Relaxed structures: amorphous Zr63Mo22N10B5

A learned potential made each cell by melting and quenching, and DFT then relaxed it at 0 K.

A cell of the glass, with its volume free (B5Mo22N9Zr62), relaxed in r2SCAN:
98
Lattice="12.3073 0 0 0 12.3073 0 0 0 12.3073" pbc="T T T"
Zr 10.57 4.354 0.307
Zr 2.185 11.374 0.432
N 4.031 2.454 0.603
Zr 9.542 1.121 0.749
Zr 1.719 2.424 0.773
Mo 5.914 6.238 0.908
N 0.829 7.409 1.044
N 2.474 4.548 1.262
Zr 4.557 0.463 1.4
Zr 7.634 4.396 1.65
Zr 9.924 10.096 1.586
Zr 4.579 9.345 1.676
Zr 2.87 6.619 1.983
Zr 8.526 7.19 2.115
Mo 7.425 11.236 2.124
Zr 0.833 9.217 2.342
Zr 0.014 12.187 2.263
Zr 4.394 3.698 2.358
Zr 11.64 6.353 2.351
Zr 11.355 2.764 2.785
B 2.893 10.88 2.813
Zr 7.106 1.698 2.937
Mo 1.337 4.334 2.966
Mo 9.834 0.119 3.503
Zr 2.168 1.708 3.729
Mo 9.205 5.011 3.67
Zr 5.578 6.395 3.719
Mo 4.933 11.499 3.738
B 11.039 10.516 3.753
Zr 6.855 9.145 3.895
B 9.115 10.346 3.979
Zr 10.282 8.205 4.456
Mo 6.856 4.054 4.615
Zr 3.485 8.846 4.589
Zr 0.839 6.607 4.814
Mo 7.484 12.052 4.806
Mo 2.466 11.641 4.896
Zr 9.373 2.381 5.083
Mo 0.162 3.411 5.194
Zr 3.227 4.501 5.213
B 10.3 10.827 5.279
Zr 12.017 0.317 5.361
Zr 4.783 1.664 5.404
B 7.056 2.004 5.383
Zr 0.385 9.55 5.511
Zr 7.929 6.68 5.869
Zr 10.372 5.066 6.1
Mo 5.841 8.286 6.248
Zr 5.301 10.811 6.265
Zr 8.513 9.665 6.515
Mo 9.591 0.185 6.766
Zr 1.893 1.773 6.819
Mo 2.43 7.334 6.78
Mo 11.334 7.395 7.031
Mo 2.132 10.615 7.105
Mo 7.118 0.61 7.153
Zr 7.429 3.458 7.335
Zr 0.965 4.813 7.326
N 3.128 5.304 7.316
Zr 5.186 5.941 7.297
Zr 11.103 2.414 7.805
Zr 11.021 10.6 7.928
Zr 3.878 12.296 8.313
Zr 3.913 3.367 8.441
Zr 3.939 8.781 8.515
Mo 8.685 5.598 8.574
Mo 9.632 7.87 8.841
N 2.544 1.657 8.982
Zr 6.893 7.866 9.004
Zr 0.561 8.496 8.963
Zr 7.332 10.746 9.056
Zr 0.82 0.26 9.25
N 4.961 6.8 9.328
Zr 2.63 6.132 9.467
Zr 6.359 1.313 9.682
Zr 11.467 5.635 9.696
Zr 9.575 0.361 9.88
Zr 1.076 3.18 9.881
Zr 6.135 4.933 10.04
Mo 2.333 10.535 10.051
Zr 9.084 3.341 10.299
N 5.026 3.079 10.378
Mo 9.672 9.855 10.41
N 0.685 6.988 10.552
Zr 3.575 1.411 10.924
Zr 4.923 10.788 11.112
Mo 11.572 1.823 11.423
Zr 8.567 6.349 11.367
Zr 4.812 7.514 11.399
Zr 11.855 10.974 11.571
N 5.565 0.492 11.689
Zr 2.008 8.435 11.718
Zr 3.774 4.388 11.802
Zr 11.259 7.928 11.866
Mo 7.44 11.908 12.035
Zr 7.44 9.138 12.132
Zr 6.269 2.489 12.244
Zr 0.974 5.484 12.22

A cell of the glass, with its volume free (B5Mo22N11Zr64), relaxed in r2SCAN:
102
Lattice="12.3906 0 0 0 12.3906 0 0 0 12.3906" pbc="T T T"
Zr 9.626 1.35 0.182
Zr 3.332 1.81 0.558
Zr 3.149 5.164 0.57
N 1.315 0.825 0.795
Zr 6.112 5.888 1.001
Zr 11.325 4.196 1.108
B 5.013 3.692 1.235
N 4.317 7.136 1.154
Zr 5.668 9.254 1.348
Zr 12.128 6.842 1.35
B 9.965 10.684 1.455
N 11.27 1.928 1.576
Zr 8.895 8.448 1.746
Zr 6.809 2.138 1.81
Zr 2.535 8.348 1.834
Zr 1.806 11.596 2.082
Mo 9.229 5.492 2.273
Zr 11.965 9.499 2.342
Zr 7.889 11.678 2.312
Zr 4.794 12.333 2.266
Zr 0.904 2.255 2.692
Mo 1.571 5.216 2.833
Zr 11.186 0.096 2.88
N 5.907 10.688 3.037
Zr 9.755 2.77 3.114
Zr 3.836 3.695 3.334
Zr 6.74 4.5 3.371
Zr 4.481 6.886 3.383
N 1.57 9.636 3.385
Mo 7.237 6.881 3.835
N 0.822 0.422 3.939
Zr 3.834 10.076 4.005
Mo 7.091 9.297 4.051
Zr 11.679 4.589 4.17
Zr 10.047 7.172 4.163
Zr 9.762 10.304 4.271
Zr 0.917 7.494 4.729
Zr 2.895 0.918 4.881
B 2.851 5.938 4.938
Zr 6.127 11.888 4.945
Zr 0.648 10.853 4.971
Zr 8.892 0.998 5.148
Zr 6.081 2.455 5.175
N 4.01 2.989 5.461
N 10.399 3.06 5.534
Zr 1.951 3.818 5.583
Zr 8.636 4.386 5.632
Zr 12.15 1.64 5.651
Mo 3.357 8.041 5.704
Mo 5.722 8.583 6.033
Zr 4.922 5.316 6.153
N 7.851 2.507 6.604
Zr 8.153 7.554 6.615
N 1.814 1.851 6.724
Zr 10.938 8.833 6.726
Zr 8.17 10.777 6.84
Zr 11.316 5.278 6.904
N 0.087 7.259 7.039
Mo 6.646 0.918 7.367
Mo 11.112 11.563 7.411
Zr 1.869 6.108 7.451
Zr 4.605 10.932 7.467
Zr 4.037 2.292 7.594
Zr 1.443 9.183 7.571
Zr 9.746 2.207 7.681
Zr 1.766 0.034 7.927
B 6.637 9.292 8.119
Zr 6.918 3.65 8.285
Zr 4.244 7.98 8.339
Zr 0.989 3.133 8.38
Mo 6.641 7.116 8.922
Zr 9.017 5.856 9.081
Mo 7.137 11.677 9.231
Zr 11.8 7.369 9.286
Zr 9.101 9.151 9.271
Zr 3.79 5.01 9.447
Mo 12.175 10.386 9.507
Zr 11.695 0.922 9.596
B 6.218 1.456 9.56
Mo 4.331 0.338 9.858
Mo 2.98 10.104 9.854
Mo 9.479 12.011 9.936
Mo 2.033 7.396 10.058
Mo 8.309 1.989 10.184
Zr 10.706 3.867 10.155
Mo 2.728 2.508 10.363
Zr 5.9 9.806 10.454
Mo 6.314 5.394 10.61
Zr 0.822 5.261 10.965
Zr 5.411 3.101 11.21
Zr 1.773 12.254 11.173
Zr 4.313 7.653 11.442
Zr 7.758 7.663 11.55
Mo 10.239 6.58 11.695
Zr 6.394 0.217 11.834
Zr 1.027 9.205 11.833
Mo 10.554 9.139 11.921
Zr 0.321 2.332 12.005
Mo 8.541 10.575 11.967
Mo 3.816 10.797 12.21
Zr 8.421 4.256 12.251
Zr 11.624 11.673 12.341

A cell of the glass, with its volume free (B5Mo22N9Zr62), relaxed in r2SCAN:
98
Lattice="12.3085 0 0 0 12.3085 0 0 0 12.3085" pbc="T T T"
N 6.913 3.384 0.1
Zr 9.026 7.675 0.107
Zr 2.629 6.091 0.304
Zr 10.61 12.257 0.36
Zr 8.819 2.442 0.517
Zr 10.214 5.084 0.659
Zr 1.077 1.538 0.867
Zr 5.382 7.346 0.912
Zr 4.545 10.564 1.026
Zr 7.578 11.959 1.277
Mo 3.148 3.33 1.45
Zr 0.789 10.975 1.54
Zr 2.136 8.57 1.556
Zr 0.45 4.85 1.661
Zr 7.542 5.059 1.728
Zr 5.935 2.35 1.899
Zr 11.562 7.754 1.934
Mo 3.367 0.591 1.968
Mo 9.853 10.063 2.059
Mo 11.201 2.749 2.389
Zr 6.98 9.395 2.656
B 2.814 10.595 2.917
Zr 4.441 5.183 2.983
Zr 10.962 0.154 3.319
Zr 8.86 2.471 3.604
Mo 0.37 9.704 3.698
Zr 1.604 3.119 3.759
Mo 6.864 6.938 3.817
Zr 1.55 6.663 3.936
Zr 4.135 8.613 3.894
Zr 10.536 5.388 3.979
Mo 9.243 8.447 3.972
Zr 5.035 11.667 3.981
Zr 1.775 0.102 4.179
Mo 4.126 2.281 4.236
B 10.488 10.242 4.408
Zr 8.25 11.646 4.572
Zr 6.875 4.406 4.776
Mo 11.544 2.281 5.164
Mo 5.25 6.645 5.595
N 4.319 9.93 5.715
Zr 6.509 9.484 5.78
N 6.388 11.833 5.822
Mo 0.358 4.498 5.907
Zr 11.622 8.319 5.912
Zr 2.103 9.75 5.879
Zr 6.255 1.721 6.026
Zr 3.898 4.206 5.966
Zr 11.9 11.62 6.054
Zr 8.565 6.996 6.3
N 2.079 11.927 6.342
Mo 9.681 1.125 6.446
Mo 9.295 9.868 6.409
Zr 9.509 3.974 6.515
Zr 2.25 1.798 6.735
Zr 2.363 6.494 6.706
Zr 4.364 11.683 6.984
B 6.318 7.517 7.315
N 0.357 9.827 7.344
Mo 11.457 5.994 7.446
Zr 7.548 11.906 7.785
Zr 4.277 8.611 7.865
Zr 6.558 5.227 7.968
Zr 11.837 1.933 8.065
N 9.647 2.55 8.144
Mo 7.567 2.636 8.425
Zr 1.503 11.45 8.435
B 5.814 1.254 8.486
Zr 10.858 10.614 8.547
Zr 7.635 8.987 8.587
Zr 0.963 8.193 8.656
Zr 1.189 4.462 8.82
Zr 4.372 3.253 9.019
Zr 10.038 7.504 9.243
B 3.519 10.534 9.232
Zr 10.28 4.367 9.399
Mo 4.056 0.463 9.546
Mo 3.436 5.997 9.515
Zr 9.548 1.204 9.896
Mo 1.831 1.737 9.952
Zr 5.988 7.184 10.2
Zr 5.68 10.689 10.198
Mo 12.122 0.098 10.625
Zr 6.626 1.641 10.914
Zr 7.912 4.856 10.921
N 9.835 6.077 10.908
Zr 3.361 8.587 10.879
Zr 8.817 10.682 10.9
Zr 12.156 6.363 11.116
Mo 2.215 3.822 11.323
Zr 2.32 11.366 11.345
Zr 11.813 3.006 11.4
N 4.325 6.593 11.402
Zr 11.984 9.407 11.365
N 8.586 0.513 11.793
Mo 3.938 1.411 11.834
Zr 5.079 4.442 11.848
Mo 6.899 9.318 12.149

A cell of the glass, with its volume free (B5Mo22N11Zr64), relaxed in r2SCAN:
102
Lattice="12.4545 0 0 0 12.4545 0 0 0 12.4545" pbc="T T T"
Zr 8.229 8.619 0.163
Zr 3.71 7.851 0.326
Mo 9.33 11.032 0.319
Zr 7.332 5.754 0.38
B 10.653 9.04 0.464
Zr 4.643 0.747 0.629
B 12.305 0.791 0.92
Mo 11.832 3.105 1.125
Mo 5.424 9.925 1.061
Zr 0.446 8.364 1.164
Mo 2.421 10.287 1.27
Mo 11.611 11.037 1.329
Zr 10.357 6.062 1.417
Mo 9.353 3.398 1.513
Zr 1.208 5.298 1.75
Zr 6.525 2.925 1.915
N 8.35 7.162 1.874
Zr 4.772 5.61 2.29
Zr 7.421 11.467 2.314
Zr 10.443 1.033 2.513
Zr 3.384 2.929 2.584
Zr 1.27 0.09 2.67
Zr 6.397 8.039 2.742
Mo 4.044 11.397 2.737
Zr 9.903 8.554 2.846
Zr 8.109 5.457 3.394
Zr 3.1 8.412 3.399
Mo 0.056 6.903 3.559
Mo 10.214 11.049 3.551
Zr 0.721 2.742 4.193
Zr 10.982 4.393 4.204
Zr 5.688 0.909 4.284
Zr 0.085 9.653 4.342
Mo 5.997 3.669 4.351
Zr 8.717 2.344 4.466
Mo 3.005 1.337 4.575
Zr 2.439 5.422 4.648
N 10.962 2.184 4.667
Zr 5.519 10.483 4.746
Zr 11.686 0.185 5.295
Zr 5.61 5.963 5.308
Zr 7.697 8.398 5.335
Zr 2.615 11.25 5.377
Zr 8.325 11.925 5.402
Zr 10.96 7.015 5.816
Mo 4.576 8.268 5.985
Zr 8.529 4.802 6.297
Zr 4.176 3.253 6.35
Zr 1.686 8.03 6.365
N 10.834 4.837 6.484
N 12.079 8.949 6.48
Zr 10.165 9.844 6.486
Zr 10.924 2.633 6.915
Zr 1.538 1.446 7.176
Zr 7.452 1.807 7.174
Zr 0.538 4.998 7.242
Zr 4.587 0.451 7.35
N 12.005 0.599 7.468
Mo 8.523 7.551 7.545
N 2.552 11.91 7.535
Zr 3.605 5.782 7.593
Zr 6.732 10.439 7.626
Zr 0.564 10.817 7.681
Mo 5.951 7.574 7.892
N 5.358 2.4 8.086
Zr 3.685 10.047 8.053
Zr 10.113 12.33 8.222
N 1.678 9.049 8.455
Zr 6.362 4.285 8.589
Zr 12.218 7.873 8.589
Zr 10.231 5.273 8.665
Mo 3.106 7.665 9.141
Zr 3.295 3.153 9.33
N 12.268 5.782 9.341
B 5.258 11.432 9.474
Mo 0.022 0.746 9.591
Zr 9.003 2.497 9.568
Zr 8.958 9.628 9.606
Mo 7.75 12.11 9.65
Zr 2.738 0.041 9.757
Zr 5.656 1.381 10.068
Zr 8.149 6.923 10.123
Zr 12.29 3.619 10.247
B 8.132 4.528 10.342
Zr 5.745 9.055 10.335
N 6.89 5.244 10.605
Zr 1.661 5.892 10.588
Zr 4.981 6.041 10.592
Zr 1.804 9.365 10.688
Zr 11.374 10.352 10.856
N 2.044 3.777 11.016
Zr 11.231 6.938 11.229
Zr 10.812 0.953 11.544
Mo 4.111 10.974 11.524
Mo 6.529 3.382 11.583
Mo 9.844 4.2 11.678
Mo 6.768 11.259 11.694
Mo 0.958 11.782 11.99
Zr 1.602 2.01 12.188
Zr 3.824 4.002 12.321
Zr 7.971 1.183 12.399
B 11.974 4.962 12.37

A cell of the glass, with its volume free (B5Mo22N9Zr62), relaxed in r2SCAN:
98
Lattice="12.2784 0 0 0 12.2784 0 0 0 12.2784" pbc="T T T"
Zr 1.869 10.658 0.135
B 8.16 5.465 0.213
Zr 6.62 3.716 0.953
Mo 10.152 6.539 0.959
Zr 6.694 8.497 1.012
Zr 10.73 1.764 1.322
Mo 5.456 1.318 1.65
Mo 2.23 5.285 1.658
Zr 9.781 9.33 1.724
Mo 9.567 4.215 1.803
Zr 4.672 6.191 1.85
N 4.497 8.441 1.828
B 0.055 9.609 1.841
Mo 3.176 0.531 2.084
Mo 1.217 2.614 2.129
Mo 4.503 10.572 2.063
Zr 7.252 11.354 2.11
Mo 12.21 5.77 2.387
B 11.808 8.022 2.378
Zr 2.184 8.225 2.399
Zr 0.498 12.03 2.543
Zr 7.555 6.013 2.619
B 11.564 3.653 2.69
Mo 3.536 3.029 3.014
Zr 7.838 1.906 3.248
Mo 9.897 7.345 3.629
Zr 9.912 11.898 3.689
Zr 5.248 8.369 3.878
N 5.608 6.156 4.155
Mo 0.963 3.945 4.303
Zr 11.617 9.557 4.335
Zr 2.6 10.605 4.339
Zr 5.352 0.078 4.397
Zr 5.695 3.899 4.398
Zr 3.16 5.81 4.366
Zr 11.283 2.027 4.487
Zr 10.197 4.925 4.543
Zr 8.417 9.456 4.779
Zr 0.426 6.903 4.862
Zr 2.278 1.356 4.978
N 6.742 1.788 5.13
Zr 7.507 6.538 5.521
Mo 0.224 11.957 5.832
N 1.575 5.257 5.865
Mo 3.174 8.52 5.907
Zr 8.195 3.205 6.077
Zr 7.888 0.071 6.258
Zr 4.909 6.447 6.469
Zr 5.976 9.643 6.616
Zr 3.057 3.784 6.699
N 8.025 8.293 6.732
N 5.623 11.852 6.666
Zr 10.267 7.631 6.765
Mo 10.621 10.851 6.796
Zr 5.413 1.839 6.927
Zr 12.067 4.395 6.918
Zr 0.902 9.512 7.049
N 3.179 1.601 7.119
Zr 3.434 11.662 7.156
Zr 10.539 1.552 7.464
Zr 1.98 6.457 7.649
Mo 6.486 4.373 7.7
Zr 1.073 1.901 7.993
Zr 8.49 9.87 8.137
Zr 9.395 4.92 8.405
Zr 7.243 7.084 8.445
Zr 4.343 8.293 8.808
N 9.806 7.171 8.905
Zr 6.119 11.824 8.929
Zr 8 2.051 8.993
B 11.518 3.552 9.276
Zr 4.474 4.763 9.259
Zr 0.492 11.636 9.417
Mo 9.68 12.01 9.363
Zr 3.544 1.589 9.466
Mo 1.592 4.033 9.547
Zr 11.787 6.112 9.627
Zr 10.912 9.172 9.588
Zr 1.679 8.888 9.799
Mo 3.528 10.895 9.846
Mo 6.273 9.177 10.327
Mo 11.035 1.52 10.387
Mo 7.327 4.465 10.388
Mo 5.817 2.326 10.773
Zr 8.907 7.216 10.948
N 0.198 9.967 10.972
Zr 2.39 6.095 11.086
Zr 9.708 3.894 11.303
Zr 8.222 10.485 11.314
Zr 5.913 6.313 11.418
Zr 1.198 1.277 11.85
Zr 4.996 11.823 11.88
Zr 3.905 8.664 12.03
Zr 8.007 1.205 12.059
Zr 11.176 11.274 12.127
Zr 3.575 3.376 12.259
Zr 0.114 4.341 12.276
Zr 0.105 8.004 12.254

A cell of the glass, with its volume free (B5Mo22N11Zr64), relaxed in r2SCAN:
102
Lattice="12.4404 0 0 0 12.4404 0 0 0 12.4404" pbc="T T T"
Zr 10.248 3.551 0.101
Zr 4.35 9.73 0.136
B 7.93 4.291 0.178
Zr 10.363 10.37 0.241
Mo 7.624 11.235 0.328
Zr 3.767 4.478 0.492
N 8.267 7.369 0.495
B 2.254 8.239 0.562
Zr 0.872 3.005 0.661
Zr 1.007 10.55 0.654
Zr 5.61 0.373 0.896
Mo 11.596 5.414 1.37
Mo 1.592 6.011 1.419
N 11.233 1.877 1.48
Mo 9.968 8.163 1.544
Mo 4.155 7.429 1.593
Zr 6.639 3.248 1.935
Zr 9.263 0.785 1.972
Zr 8.818 5.683 2.042
Zr 6.987 8.373 1.983
Zr 3.395 1.984 2.118
Zr 0.32 0.552 2.567
Mo 5.805 10.553 2.76
Mo 8.359 10.663 2.825
N 1.023 10.755 2.825
Zr 3.233 11.41 2.778
Zr 1.739 8.595 2.88
Zr 10.923 3.196 3.154
Zr 11.227 10.31 3.387
Zr 3.39 5.636 3.503
Zr 11.997 6.702 3.552
Zr 6.13 0.504 3.779
Zr 1.359 3.659 3.798
Zr 6.357 5.877 3.754
Zr 9.304 8.115 4.139
Zr 4.514 8.433 4.289
Zr 7.809 3.223 4.62
N 9.242 10.265 4.703
Mo 2.663 0.978 4.761
Zr 4.724 3.158 4.93
Zr 1.188 10.851 5.028
Zr 9.284 12.414 5.011
Zr 9.913 5.251 5.158
B 12.068 8.65 5.16
Zr 12.282 1.282 5.342
Zr 7.002 9.929 5.342
B 2.537 4.736 5.766
Zr 1.672 7.236 5.751
Zr 4.393 11.478 5.97
Zr 4.575 6.002 6.419
Zr 7.69 6.968 6.422
Zr 6.658 0.993 6.485
Mo 2.538 2.708 6.624
Mo 11.025 7.351 6.569
Mo 3.188 9.302 6.563
Zr 9.908 2.666 6.678
Zr 0.151 4.893 6.675
Zr 9.584 9.726 6.833
Mo 7.296 4.27 7.239
N 7.456 9.02 7.325
Zr 1.78 0.003 7.548
Mo 5.429 8.487 7.741
Zr 0.337 9.488 7.671
Mo 0.222 2.581 7.807
Zr 11.153 0.006 7.866
Mo 5.187 3.241 7.901
N 8.869 3.424 8.37
Zr 10.004 5.461 8.405
Zr 6.741 10.754 8.536
Zr 2.656 4.492 8.63
Zr 2.803 7.461 8.614
Zr 4.395 0.788 8.846
Zr 7.629 1.575 8.902
Mo 12.366 7.272 9.032
Mo 8.14 7.848 8.99
Zr 5.426 5.754 9.355
Zr 3.449 10.479 9.355
Mo 10.466 8.92 9.555
N 2.315 12.423 9.647
Zr 10.523 2.538 9.701
Zr 1.313 1.95 10.108
Zr 7.954 4.287 10.212
Zr 0.377 11.258 10.176
Zr 9.239 11.576 10.161
Mo 5.076 8.341 10.326
N 10.229 4.626 10.49
Zr 12.431 4.962 10.595
Mo 1.785 8.881 10.774
Zr 4.803 2.652 10.946
Mo 5.901 11.948 10.873
N 12.107 2.729 11.323
Zr 7.747 8.97 11.367
Zr 9.699 6.52 11.458
Mo 3.175 6.817 11.493
Zr 2.863 0.231 11.827
Zr 7.944 1.649 11.764
B 6.436 3.821 12.045
Zr 11.377 0.718 12.069
N 2.848 2.432 12.251
Zr 6.407 6.232 12.314
Zr 12.357 7.751 12.348
N 9.333 12.363 12.318
